Relaxed structures: P63/mmc MgMoN2(10-12) on R3m BaTiO3(11-20)

2 cells of MgMoN2(10-12) on 3 of BaTiO3(11-20), with [1-210] along [1-102]; the film is strained by +3.1% and −2.5% in the plane and +0.1% along its normal. The learned potential PET-MAD placed the film on the substrate, for up to three pairs of terminations. DFT then relaxed up to 6 Å on each side of the interface, with the rest of the substrate held and the rest of the film rigid, and the same atoms of each slab alone.

The strained slab of P63/mmc MgMoN2(10-12) alone (40 Mg, 40 Mo and 80 N atoms), relaxed in r2SCAN+rVV10:
160
Lattice="0.0153 5.6645 0 -12.0047 0 0 0 0 36" pbc="T T F"
N -11.773 1.536 6.565
N -11.766 4.368 6.565
N -8.743 0.119 7.526
Mg -1.023 0.121 7.546
Mo -10.294 1.537 7.541
N -8.735 2.951 7.526
Mg -1.016 2.954 7.546
Mo -10.287 4.369 7.541
Mg -7.114 1.535 7.687
Mg -7.107 4.367 7.687
N -5.424 0.121 7.895
N -5.417 2.953 7.895
Mo -3.973 1.536 8.266
Mo -3.965 4.368 8.266
N -10.98 0.121 8.869
N -10.973 2.953 8.869
N -1.917 1.534 8.999
N -1.909 4.366 8.999
Mo -9.024 0.12 9.729
Mo -9.017 2.952 9.729
N -7.484 1.534 9.865
N -7.476 4.366 9.865
Mg -5.926 0.118 10.034
Mg -11.933 1.536 10.043
Mg -5.918 2.95 10.034
Mg -11.925 4.369 10.043
N -4.243 1.537 10.232
N -4.236 4.369 10.232
Mo -2.667 0.119 10.392
Mo -2.659 2.951 10.392
N -9.815 1.537 11.042
N -9.807 4.37 11.042
N -0.745 0.118 11.371
N -0.737 2.95 11.371
Mo -7.899 1.534 11.954
Mo -7.892 4.367 11.954
N -6.351 0.118 12.138
N -6.343 2.95 12.138
Mg -10.723 0.122 12.318
Mg -4.716 1.539 12.319
Mg -10.715 2.954 12.318
Mg -4.709 4.371 12.319
N -3.086 0.117 12.506
N -3.079 2.95 12.506
Mo -1.53 1.535 12.695
Mo -1.522 4.368 12.695
N -8.715 0.117 13.26
N -8.707 2.95 13.26
N -11.603 1.54 13.649
N -11.596 4.372 13.649
Mo -6.785 0.121 14.213
Mo -6.777 2.953 14.213
N -5.227 1.538 14.404
N -5.22 4.37 14.404
Mg -3.599 0.123 14.591
Mg -9.598 1.538 14.59
Mg -3.592 2.955 14.591
Mg -9.59 4.371 14.59
N -1.961 1.534 14.778
N -1.954 4.366 14.778
Mo -0.413 0.119 14.967
Mo -0.405 2.951 14.967
N -7.59 1.533 15.532
N -7.582 4.366 15.532
N -10.486 0.124 15.921
N -10.478 2.956 15.921
Mo -5.66 1.537 16.485
Mo -5.652 4.369 16.485
N -4.11 0.122 16.676
N -4.103 2.954 16.676
Mg -8.481 0.122 16.862
Mg -2.475 1.539 16.863
Mg -8.473 2.954 16.862
Mg -2.467 4.371 16.863
N -0.844 0.117 17.051
N -0.837 2.95 17.051
Mo -11.293 1.535 17.24
Mo -11.285 4.368 17.24
N -6.473 0.117 17.804
N -6.465 2.95 17.804
N -9.361 1.54 18.193
N -9.354 4.372 18.193
Mo -4.543 0.121 18.758
Mo -4.535 2.953 18.758
N -2.986 1.538 18.948
N -2.978 4.37 18.948
Mg -1.357 0.123 19.135
Mg -7.356 1.538 19.134
Mg -1.35 2.955 19.135
Mg -7.348 4.371 19.134
N -11.724 1.534 19.323
N -11.716 4.366 19.323
Mo -10.176 0.119 19.512
Mo -10.168 2.951 19.512
N -5.348 1.533 20.076
N -5.34 4.366 20.076
N -8.244 0.124 20.465
N -8.236 2.956 20.465
Mo -3.418 1.537 21.03
Mo -3.41 4.369 21.03
N -1.868 0.122 21.22
N -1.861 2.954 21.22
Mg -6.239 0.122 21.406
Mg -0.233 1.539 21.407
Mg -6.231 2.954 21.406
Mg -0.225 4.371 21.407
N -10.607 0.117 21.595
N -10.599 2.95 21.595
Mo -9.051 1.535 21.784
Mo -9.043 4.368 21.784
N -4.231 0.117 22.348
N -4.223 2.95 22.348
N -7.119 1.54 22.737
N -7.112 4.372 22.737
Mo -2.301 0.121 23.302
Mo -2.293 2.953 23.302
N -0.744 1.538 23.492
N -0.736 4.37 23.492
Mg -11.12 0.123 23.679
Mg -5.114 1.538 23.678
Mg -11.113 2.955 23.679
Mg -5.106 4.371 23.678
N -9.482 1.534 23.867
N -9.474 4.366 23.867
Mo -7.932 0.121 24.042
Mo -7.925 2.953 24.042
N -3.094 1.537 24.614
N -3.086 4.369 24.614
N -6.017 0.121 24.944
N -6.009 2.953 24.944
Mo -1.179 1.539 25.602
Mo -1.171 4.372 25.602
N -11.603 0.118 25.749
N -11.595 2.951 25.749
Mg -3.924 0.118 25.928
Mg -9.909 1.535 25.944
Mg -3.917 2.95 25.928
Mg -9.901 4.367 25.944
N -8.352 0.12 26.118
N -8.344 2.953 26.118
Mo -6.818 1.536 26.237
Mo -6.81 4.368 26.237
N -1.906 0.123 27.01
N -1.898 2.955 27.01
N -4.868 1.535 27.104
N -4.86 4.367 27.104
Mo -11.849 0.12 27.679
Mo -11.841 2.953 27.679
N -10.408 1.532 28.09
N -10.401 4.364 28.09
Mg -8.739 0.118 28.291
Mg -8.732 2.95 28.291
Mo -5.562 0.118 28.448
Mg -2.893 1.53 28.399
Mo -5.555 2.95 28.448
Mg -2.886 4.362 28.399
N -7.117 1.537 28.474
N -7.109 4.369 28.474
N -4.093 0.116 29.43
N -4.086 2.948 29.43
